Relaxed structures from a DFT study of the etch step *RhCl2 + *Cl → RhCl3(g) (the Rh is an adatom, and takes Cl from the terrace) on Rh(111) with 6.0 Cl per nm² on its terrace

They can include metastable forms and reference structures, such as a clean host or a free molecule. Learned potentials proposed many of the starting structures, and made any amorphous part.

A slab (Cl8Rh65), relaxed in r2SCAN+rVV10 with the first 32 atoms held:
73
Lattice="10.7142 0 0 -5.3571 9.2788 0 0 0 22.5" pbc="T T F"
Rh 0 1.546 6
Rh 2.679 1.546 6
Rh 5.357 1.546 6
Rh 8.036 1.546 6
Rh -1.339 3.866 6
Rh 1.339 3.866 6
Rh 4.018 3.866 6
Rh 6.696 3.866 6
Rh -2.679 6.186 6
Rh 0 6.186 6
Rh 2.679 6.186 6
Rh 5.357 6.186 6
Rh -4.018 8.506 6
Rh -1.339 8.506 6
Rh 1.339 8.506 6
Rh 4.018 8.506 6
Rh 1.339 0.773 8.187
Rh 4.018 0.773 8.187
Rh 6.696 0.773 8.187
Rh 9.375 0.773 8.187
Rh 0 3.093 8.187
Rh 2.679 3.093 8.187
Rh 5.357 3.093 8.187
Rh 8.036 3.093 8.187
Rh -1.339 5.413 8.187
Rh 1.339 5.413 8.187
Rh 4.018 5.413 8.187
Rh 6.696 5.413 8.187
Rh -2.679 7.732 8.187
Rh 0 7.732 8.187
Rh 2.679 7.732 8.187
Rh 5.357 7.732 8.187
Rh 2.668 0.001 10.308
Rh -1.337 2.314 10.316
Rh 1.341 2.32 10.344
Rh 6.694 2.322 10.323
Rh -2.669 4.647 10.321
Rh 6.688 6.964 10.328
Rh -0.005 9.274 10.324
Rh 8.034 -0.001 10.37
Rh 4.016 2.32 10.377
Rh 0.001 4.646 10.381
Rh 2.674 4.626 10.358
Rh 5.368 4.627 10.367
Rh 4.02 6.937 10.361
Rh -1.341 6.962 10.368
Rh 1.34 6.967 10.356
Rh 5.333 9.258 10.372
Rh -0.01 1.522 12.465
Rh 2.674 1.549 12.497
Rh 5.351 1.549 12.497
Rh 8.088 1.522 12.49
Rh -1.313 3.873 12.485
Rh 6.704 3.851 12.484
Rh -2.672 6.204 12.498
Rh -0.019 6.198 12.546
Rh 2.676 6.16 12.451
Rh 5.39 6.198 12.51
Rh -4.033 8.534 12.504
Rh -1.367 8.51 12.491
Rh 1.307 8.521 12.502
Rh 1.331 3.837 12.553
Rh 4.046 3.854 12.556
Rh 3.985 8.438 12.61
Cl 2.608 0.119 14.404
Cl 8.188 3.083 14.363
Cl 6.08 0.512 14.472
Cl 6.793 6.197 14.483
Cl 1.112 3.494 14.895
Cl 4.19 4.2 14.878
Rh 2.276 5.519 14.879
Cl 0.178 6.526 14.875
Cl 3.491 7.596 14.87

A slab (Cl8Rh65), relaxed in r2SCAN+rVV10 with the first 32 atoms held:
73
Lattice="10.7142 0 0 -5.3571 9.2788 0 0 0 22.5" pbc="T T F"
Rh 0 1.546 6
Rh 2.679 1.546 6
Rh 5.357 1.546 6
Rh 8.036 1.546 6
Rh -1.339 3.866 6
Rh 1.339 3.866 6
Rh 4.018 3.866 6
Rh 6.696 3.866 6
Rh -2.679 6.186 6
Rh 0 6.186 6
Rh 2.679 6.186 6
Rh 5.357 6.186 6
Rh -4.018 8.506 6
Rh -1.339 8.506 6
Rh 1.339 8.506 6
Rh 4.018 8.506 6
Rh 1.339 0.773 8.187
Rh 4.018 0.773 8.187
Rh 6.696 0.773 8.187
Rh 9.375 0.773 8.187
Rh 0 3.093 8.187
Rh 2.679 3.093 8.187
Rh 5.357 3.093 8.187
Rh 8.036 3.093 8.187
Rh -1.339 5.413 8.187
Rh 1.339 5.413 8.187
Rh 4.018 5.413 8.187
Rh 6.696 5.413 8.187
Rh -2.679 7.732 8.187
Rh 0 7.732 8.187
Rh 2.679 7.732 8.187
Rh 5.357 7.732 8.187
Rh 5.342 0.01 10.309
Rh -1.34 2.32 10.35
Rh 1.323 2.306 10.346
Rh 6.693 2.324 10.335
Rh -0.001 4.645 10.333
Rh 2.688 4.644 10.33
Rh -4.01 6.951 10.311
Rh 1.347 6.97 10.329
Rh -5.352 9.271 10.328
Rh 2.674 -0.001 10.361
Rh 8.031 0.01 10.358
Rh 4.004 2.328 10.38
Rh -2.66 4.637 10.379
Rh 5.361 4.64 10.362
Rh -1.331 6.949 10.374
Rh 4.018 6.952 10.38
Rh 1.353 3.853 12.423
Rh 0 1.513 12.499
Rh 5.332 1.549 12.498
Rh 7.998 1.575 12.521
Rh 4.028 3.886 12.54
Rh 6.701 3.869 12.499
Rh -2.659 6.186 12.524
Rh 0.013 6.197 12.506
Rh 2.676 6.22 12.514
Rh 5.363 6.189 12.509
Rh -4.006 8.484 12.497
Rh -1.342 8.514 12.5
Rh 1.316 8.536 12.493
Rh 4.002 8.489 12.488
Rh 2.649 1.549 12.556
Rh -1.283 3.883 12.566
Cl -3.964 6.902 14.404
Cl -0.102 9.099 14.427
Cl 9.667 0.388 14.46
Cl 7.015 2.738 14.506
Cl 1.403 6.179 14.618
Cl 2.128 1.616 14.884
Cl -0.653 3.744 14.879
Rh 1.672 3.912 14.905
Cl 3.984 4.187 14.883

A slab (Cl8Rh65), relaxed in r2SCAN+rVV10 with the first 32 atoms held:
73
Lattice="10.7142 0 0 -5.3571 9.2788 0 0 0 22.5" pbc="T T F"
Rh 0 1.546 6
Rh 2.679 1.546 6
Rh 5.357 1.546 6
Rh 8.036 1.546 6
Rh -1.339 3.866 6
Rh 1.339 3.866 6
Rh 4.018 3.866 6
Rh 6.696 3.866 6
Rh -2.679 6.186 6
Rh 0 6.186 6
Rh 2.679 6.186 6
Rh 5.357 6.186 6
Rh -4.018 8.506 6
Rh -1.339 8.506 6
Rh 1.339 8.506 6
Rh 4.018 8.506 6
Rh 1.339 0.773 8.187
Rh 4.018 0.773 8.187
Rh 6.696 0.773 8.187
Rh 9.375 0.773 8.187
Rh 0 3.093 8.187
Rh 2.679 3.093 8.187
Rh 5.357 3.093 8.187
Rh 8.036 3.093 8.187
Rh -1.339 5.413 8.187
Rh 1.339 5.413 8.187
Rh 4.018 5.413 8.187
Rh 6.696 5.413 8.187
Rh -2.679 7.732 8.187
Rh 0 7.732 8.187
Rh 2.679 7.732 8.187
Rh 5.357 7.732 8.187
Rh 0.006 0 10.323
Rh 9.363 2.327 10.336
Rh 0.011 4.636 10.326
Rh 2.684 4.639 10.341
Rh 6.699 6.948 10.317
Rh -1.333 6.953 10.325
Rh 4.009 6.96 10.334
Rh -0.011 9.276 10.345
Rh 2.665 0.002 10.359
Rh 1.339 2.324 10.372
Rh 4.027 2.317 10.375
Rh 6.7 2.321 10.372
Rh 5.357 4.644 10.365
Rh 8.03 4.648 10.374
Rh 1.335 6.966 10.38
Rh 2.68 9.276 10.357
Rh 2.665 1.52 12.543
Rh 5.355 1.526 12.525
Rh -0.013 1.561 12.514
Rh 8.062 1.582 12.513
Rh -1.333 3.877 12.492
Rh 1.349 3.854 12.517
Rh 4.04 3.857 12.506
Rh 6.673 3.884 12.544
Rh -2.667 6.186 12.505
Rh 0.02 6.154 12.507
Rh 2.661 6.208 12.545
Rh 5.347 6.16 12.497
Rh -4.028 8.523 12.478
Rh -1.341 8.486 12.489
Rh 1.322 8.498 12.526
Rh 3.992 8.494 12.475
Cl 5.323 7.716 14.329
Cl 6.096 0.4 14.492
Cl 9.413 1.513 14.5
Cl -0.396 4.781 14.475
Cl -2.15 7.492 14.468
Rh 2.78 3.799 14.631
Cl 6.454 4.081 14.801
Cl 2.655 1.537 14.897
Cl 2.666 6.071 14.887

A slab (Cl8Rh65, net moment 3 μB), relaxed in r2SCAN+rVV10 with the first 32 atoms held:
73
Lattice="10.7142 0 0 -5.3571 9.2788 0 0 0 22.5" pbc="T T F"
Rh 0 1.546 6
Rh 2.679 1.546 6
Rh 5.357 1.546 6
Rh 8.036 1.546 6
Rh -1.339 3.866 6
Rh 1.339 3.866 6
Rh 4.018 3.866 6
Rh 6.696 3.866 6
Rh -2.679 6.186 6
Rh 0 6.186 6
Rh 2.679 6.186 6
Rh 5.357 6.186 6
Rh -4.018 8.506 6
Rh -1.339 8.506 6
Rh 1.339 8.506 6
Rh 4.018 8.506 6
Rh 1.339 0.773 8.187
Rh 4.018 0.773 8.187
Rh 6.696 0.773 8.187
Rh 9.375 0.773 8.187
Rh 0 3.093 8.187
Rh 2.679 3.093 8.187
Rh 5.357 3.093 8.187
Rh 8.036 3.093 8.187
Rh -1.339 5.413 8.187
Rh 1.339 5.413 8.187
Rh 4.018 5.413 8.187
Rh 6.696 5.413 8.187
Rh -2.679 7.732 8.187
Rh 0 7.732 8.187
Rh 2.679 7.732 8.187
Rh 5.357 7.732 8.187
Rh 9.362 2.33 10.342
Rh 0.009 4.64 10.324
Rh 2.683 4.646 10.339
Rh -1.334 6.956 10.328
Rh 4.006 6.962 10.343
Rh 6.698 6.952 10.323
Rh -5.35 9.276 10.334
Rh -0.01 9.278 10.346
Rh 2.662 0.008 10.363
Rh 1.335 2.321 10.365
Rh 4.026 2.318 10.37
Rh 6.702 2.326 10.374
Rh -2.686 4.654 10.375
Rh 5.354 4.65 10.366
Rh 1.335 6.966 10.394
Rh 2.679 9.276 10.36
Rh 2.664 1.538 12.545
Rh 5.356 1.535 12.523
Rh -0.011 1.569 12.519
Rh 8.065 1.587 12.518
Rh -1.332 3.88 12.5
Rh 1.338 3.852 12.472
Rh 4.058 3.852 12.489
Rh 6.68 3.891 12.547
Rh -2.671 6.194 12.506
Rh 0.011 6.155 12.519
Rh 5.343 6.164 12.504
Rh -4.027 8.536 12.498
Rh -1.336 8.503 12.481
Rh 1.317 8.504 12.528
Rh 3.983 8.495 12.477
Rh 2.652 6.189 12.601
Cl 5.268 7.709 14.338
Cl 6.096 0.426 14.494
Cl 9.424 1.537 14.509
Cl -0.538 4.878 14.498
Cl -2.244 7.62 14.451
Rh 2.735 4.061 14.56
Cl 6.447 4.104 14.801
Cl 2.698 1.797 14.893
Cl 2.493 6.306 14.972

A slab (Cl5Rh64, net moment 3.5 μB), relaxed in r2SCAN+rVV10 with the first 32 atoms held:
69
Lattice="10.7142 0 0 -5.3571 9.2788 0 0 0 22.5" pbc="T T F"
Rh 0 1.546 6
Rh 2.679 1.546 6
Rh 5.357 1.546 6
Rh 8.036 1.546 6
Rh -1.339 3.866 6
Rh 1.339 3.866 6
Rh 4.018 3.866 6
Rh 6.696 3.866 6
Rh -2.679 6.186 6
Rh 0 6.186 6
Rh 2.679 6.186 6
Rh 5.357 6.186 6
Rh -4.018 8.506 6
Rh -1.339 8.506 6
Rh 1.339 8.506 6
Rh 4.018 8.506 6
Rh 1.339 0.773 8.187
Rh 4.018 0.773 8.187
Rh 6.696 0.773 8.187
Rh 9.375 0.773 8.187
Rh 0 3.093 8.187
Rh 2.679 3.093 8.187
Rh 5.357 3.093 8.187
Rh 8.036 3.093 8.187
Rh -1.339 5.413 8.187
Rh 1.339 5.413 8.187
Rh 4.018 5.413 8.187
Rh 6.696 5.413 8.187
Rh -2.679 7.732 8.187
Rh 0 7.732 8.187
Rh 2.679 7.732 8.187
Rh 5.357 7.732 8.187
Rh 2.676 0 10.321
Rh 8.042 0 10.332
Rh 1.341 2.331 10.339
Rh 6.7 2.327 10.333
Rh -0.001 4.636 10.317
Rh 5.359 4.646 10.337
Rh -1.334 6.949 10.336
Rh 6.693 6.948 10.332
Rh 4.015 6.957 10.312
Rh 4.033 2.317 10.356
Rh 9.352 2.32 10.371
Rh 2.683 4.634 10.387
Rh 8.028 4.641 10.401
Rh 1.335 6.962 10.376
Rh -5.35 9.273 10.364
Rh -0.012 9.273 10.353
Rh 0.005 1.537 12.475
Rh 5.326 1.527 12.494
Rh 2.662 1.565 12.478
Rh 8.064 1.553 12.519
Rh 1.34 3.849 12.534
Rh -1.345 3.852 12.537
Rh 4.01 3.855 12.531
Rh 6.69 3.893 12.54
Rh -2.688 6.171 12.504
Rh 0.011 6.172 12.517
Rh 2.684 6.197 12.513
Rh 5.341 6.206 12.496
Rh -4.028 8.547 12.503
Rh -1.339 8.513 12.5
Rh 1.323 8.483 12.491
Rh 4.04 8.515 12.511
Cl 6.764 0.668 14.374
Cl -0.008 4.632 14.414
Cl 3.917 7.064 14.421
Cl -2.68 7.745 14.367
Cl 5.335 3.809 14.51

A slab (Cl8Rh65, net moment 3.9 μB), relaxed in r2SCAN+rVV10 with the first 32 atoms held:
73
Lattice="10.7142 0 0 -5.3571 9.2788 0 0 0 22.5" pbc="T T F"
Rh 0 1.546 6
Rh 2.679 1.546 6
Rh 5.357 1.546 6
Rh 8.036 1.546 6
Rh -1.339 3.866 6
Rh 1.339 3.866 6
Rh 4.018 3.866 6
Rh 6.696 3.866 6
Rh -2.679 6.186 6
Rh 0 6.186 6
Rh 2.679 6.186 6
Rh 5.357 6.186 6
Rh -4.018 8.506 6
Rh -1.339 8.506 6
Rh 1.339 8.506 6
Rh 4.018 8.506 6
Rh 1.339 0.773 8.187
Rh 4.018 0.773 8.187
Rh 6.696 0.773 8.187
Rh 9.375 0.773 8.187
Rh 0 3.093 8.187
Rh 2.679 3.093 8.187
Rh 5.357 3.093 8.187
Rh 8.036 3.093 8.187
Rh -1.339 5.413 8.187
Rh 1.339 5.413 8.187
Rh 4.018 5.413 8.187
Rh 6.696 5.413 8.187
Rh -2.679 7.732 8.187
Rh 0 7.732 8.187
Rh 2.679 7.732 8.187
Rh 5.357 7.732 8.187
Rh 2.683 0.021 10.346
Rh 8.028 0.007 10.335
Rh -1.337 2.326 10.331
Rh -2.681 4.655 10.341
Rh -1.339 6.964 10.329
Rh 1.341 6.955 10.311
Rh 6.681 6.955 10.344
Rh -5.342 9.274 10.347
Rh 5.344 0.002 10.37
Rh 1.329 2.321 10.373
Rh 4.022 2.335 10.359
Rh 6.705 2.31 10.371
Rh -0.015 4.641 10.372
Rh 2.671 4.638 10.357
Rh 5.362 4.632 10.353
Rh 4.012 6.961 10.365
Rh 0.028 1.541 12.509
Rh 5.38 1.529 12.546
Rh 8.029 1.528 12.491
Rh 2.692 1.576 12.537
Rh 4.02 3.843 12.519
Rh -1.353 3.901 12.519
Rh 1.292 3.864 12.529
Rh 6.719 3.876 12.509
Rh -2.683 6.188 12.482
Rh 0.014 6.193 12.509
Rh 2.659 6.209 12.491
Rh 5.336 6.159 12.53
Rh -4.023 8.514 12.506
Rh -1.336 8.529 12.492
Rh 1.333 8.505 12.499
Rh 4.043 8.481 12.495
Cl -2.686 7.698 14.338
Cl 9.445 0.667 14.367
Cl 1.243 7.104 14.413
Cl 8.05 3.881 14.502
Cl 4.413 4.869 14.601
Cl 5.246 1.496 14.87
Rh 3.223 2.642 14.867
Cl 1.186 3.744 14.853
Cl 2.289 1.062 16.152

A slab (Cl8Rh65, net moment 3.9 μB), relaxed in r2SCAN+rVV10 with the first 32 atoms held:
73
Lattice="10.7142 0 0 -5.3571 9.2788 0 0 0 22.5" pbc="T T F"
Rh 0 1.546 6
Rh 2.679 1.546 6
Rh 5.357 1.546 6
Rh 8.036 1.546 6
Rh -1.339 3.866 6
Rh 1.339 3.866 6
Rh 4.018 3.866 6
Rh 6.696 3.866 6
Rh -2.679 6.186 6
Rh 0 6.186 6
Rh 2.679 6.186 6
Rh 5.357 6.186 6
Rh -4.018 8.506 6
Rh -1.339 8.506 6
Rh 1.339 8.506 6
Rh 4.018 8.506 6
Rh 1.339 0.773 8.187
Rh 4.018 0.773 8.187
Rh 6.696 0.773 8.187
Rh 9.375 0.773 8.187
Rh 0 3.093 8.187
Rh 2.679 3.093 8.187
Rh 5.357 3.093 8.187
Rh 8.036 3.093 8.187
Rh -1.339 5.413 8.187
Rh 1.339 5.413 8.187
Rh 4.018 5.413 8.187
Rh 6.696 5.413 8.187
Rh -2.679 7.732 8.187
Rh 0 7.732 8.187
Rh 2.679 7.732 8.187
Rh 5.357 7.732 8.187
Rh 2.677 0.003 10.314
Rh -1.334 2.318 10.331
Rh 6.696 2.319 10.325
Rh -2.672 4.65 10.324
Rh 6.69 6.964 10.325
Rh -5.353 9.273 10.329
Rh -0.004 9.265 10.331
Rh 8.038 0.003 10.354
Rh 1.345 2.32 10.382
Rh 4.029 2.316 10.376
Rh 0.008 4.635 10.374
Rh 2.691 4.633 10.351
Rh 5.363 4.632 10.371
Rh -1.338 6.954 10.376
Rh 1.349 6.957 10.377
Rh 4.021 6.953 10.388
Rh 0.013 1.539 12.527
Rh 5.36 1.527 12.507
Rh 8.048 1.549 12.467
Rh 2.673 1.554 12.513
Rh -1.316 3.885 12.499
Rh 1.308 3.851 12.542
Rh 6.694 3.867 12.482
Rh -2.696 6.21 12.516
Rh -0.017 6.19 12.522
Rh 2.675 6.219 12.55
Rh 5.352 6.193 12.524
Rh -4.009 8.514 12.475
Rh -1.364 8.501 12.502
Rh 1.333 8.487 12.516
Rh 4.026 8.491 12.529
Rh 4.032 3.855 12.552
Cl 2.874 0.173 14.424
Cl 8.105 3.278 14.372
Cl 6.279 0.445 14.467
Cl 10.026 0.364 14.489
Cl 6.653 6.358 14.486
Rh 2.217 4.867 14.669
Cl 4.209 3.683 14.844
Cl 0.193 6.035 14.802
Cl 2.097 4.832 16.917

A slab (Cl8Rh65, net moment 2.7 μB), relaxed in r2SCAN+rVV10 with the first 32 atoms held:
73
Lattice="10.7142 0 0 -5.3571 9.2788 0 0 0 22.5" pbc="T T F"
Rh 0 1.546 6
Rh 2.679 1.546 6
Rh 5.357 1.546 6
Rh 8.036 1.546 6
Rh -1.339 3.866 6
Rh 1.339 3.866 6
Rh 4.018 3.866 6
Rh 6.696 3.866 6
Rh -2.679 6.186 6
Rh 0 6.186 6
Rh 2.679 6.186 6
Rh 5.357 6.186 6
Rh -4.018 8.506 6
Rh -1.339 8.506 6
Rh 1.339 8.506 6
Rh 4.018 8.506 6
Rh 1.339 0.773 8.187
Rh 4.018 0.773 8.187
Rh 6.696 0.773 8.187
Rh 9.375 0.773 8.187
Rh 0 3.093 8.187
Rh 2.679 3.093 8.187
Rh 5.357 3.093 8.187
Rh 8.036 3.093 8.187
Rh -1.339 5.413 8.187
Rh 1.339 5.413 8.187
Rh 4.018 5.413 8.187
Rh 6.696 5.413 8.187
Rh -2.679 7.732 8.187
Rh 0 7.732 8.187
Rh 2.679 7.732 8.187
Rh 5.357 7.732 8.187
Rh 2.677 0.007 10.307
Rh -1.337 2.322 10.325
Rh 6.694 2.323 10.322
Rh -2.677 4.65 10.322
Rh 6.686 6.964 10.326
Rh -0.002 9.263 10.329
Rh 5.357 9.275 10.331
Rh 8.034 0.001 10.356
Rh 1.343 2.329 10.371
Rh 4.023 2.319 10.371
Rh 0 4.639 10.369
Rh 5.353 4.633 10.377
Rh 2.682 4.653 10.37
Rh -1.345 6.953 10.376
Rh 1.336 6.957 10.392
Rh 4.012 6.963 10.394
Rh 5.358 1.53 12.507
Rh 0.016 1.551 12.515
Rh 2.676 1.552 12.505
Rh 8.042 1.552 12.46
Rh 1.325 3.845 12.514
Rh 4.035 3.836 12.549
Rh -1.319 3.879 12.496
Rh 6.684 3.861 12.482
Rh -2.702 6.209 12.511
Rh -0.039 6.186 12.548
Rh 5.366 6.192 12.516
Rh -3.999 8.523 12.473
Rh -1.36 8.503 12.496
Rh 1.314 8.504 12.514
Rh 4.047 8.52 12.531
Rh 2.7 6.205 12.588
Cl 2.776 0.093 14.409
Cl 8.073 3.208 14.358
Cl 6.162 0.433 14.483
Cl 10.047 0.454 14.501
Cl 6.654 6.247 14.498
Rh 1.796 4.766 14.786
Cl 3.799 3.585 14.873
Cl -0.214 5.929 14.884
Cl 3.014 6.799 14.87
